Relaxed structures from a DFT study of gaseous Se(iPr)2; name: diisopropylselenium

They can include metastable forms and fragments. An ion may have rearranged or come apart. Learned potentials proposed many of the starting structures.

The neutral form of Se(iPr)2 (6 C, 14 H and 1 Se atoms, singlet), relaxed in ωB97X-D3(BJ):
21
pbc="F F F"
Se 0.907 -0.765 -0.508
C 1.953 -0.582 2.088
C 0.753 -0.053 1.305
C 0.68 1.469 1.324
H 1.899 -0.252 3.138
H 2.896 -0.204 1.662
H 1.989 -1.683 2.077
H -0.167 -0.477 1.736
H -0.205 1.847 0.79
H 0.623 1.836 2.363
H 1.574 1.905 0.852
C -0.693 -0.479 -2.793
C -0.687 -0.003 -1.342
C -1.965 -0.387 -0.606
H -0.782 -1.576 -2.845
H 0.23 -0.186 -3.318
H -1.548 -0.042 -3.334
H -0.562 1.091 -1.328
H -1.974 -0.012 0.429
H -2.078 -1.482 -0.572
H -2.844 0.037 -1.12

The cation of Se(iPr)2 (6 C, 14 H and 1 Se atoms, charge +1, doublet), relaxed in ωB97X-D3(BJ):
21
pbc="F F F"
Se 0.874 -0.741 -0.49
C 1.979 -0.593 2.087
C 0.769 -0.053 1.327
C 0.663 1.472 1.322
H 1.895 -0.292 3.142
H 2.92 -0.178 1.693
H 2.035 -1.691 2.055
H -0.162 -0.504 1.712
H -0.255 1.834 0.837
H 0.641 1.814 2.368
H 1.535 1.938 0.839
C -0.686 -0.5 -2.811
C -0.699 -0.006 -1.366
C -1.967 -0.369 -0.592
H -0.829 -1.59 -2.865
H 0.247 -0.237 -3.332
H -1.517 -0.025 -3.353
H -0.522 1.083 -1.328
H -1.988 0.062 0.419
H -2.102 -1.459 -0.523
H -2.829 0.038 -1.143

The anion of Se(iPr)2 (6 C, 14 H and 1 Se atoms, charge -1, doublet), relaxed in ωB97X-D3(BJ):
21
pbc="F F F"
Se 2.313 -0.297 -0.085
C 0.995 -0.061 2.488
C 0.87 0.417 1.041
C 0.807 1.944 0.978
H 0.164 0.317 3.118
H 1.948 0.287 2.922
H 0.997 -1.162 2.534
H -0.082 0.026 0.639
H 0.67 2.287 -0.059
H -0.024 2.346 1.594
H 1.754 2.377 1.345
C -0.898 0.287 -2.254
C -1.61 -0.71 -1.4
C -1.01 -2.064 -1.216
H 0.133 0.448 -1.869
H -1.42 1.257 -2.292
H -0.777 -0.082 -3.291
H -2.343 -0.351 -0.668
H -1.63 -2.714 -0.576
H 0.002 -1.974 -0.763
H -0.86 -2.575 -2.187
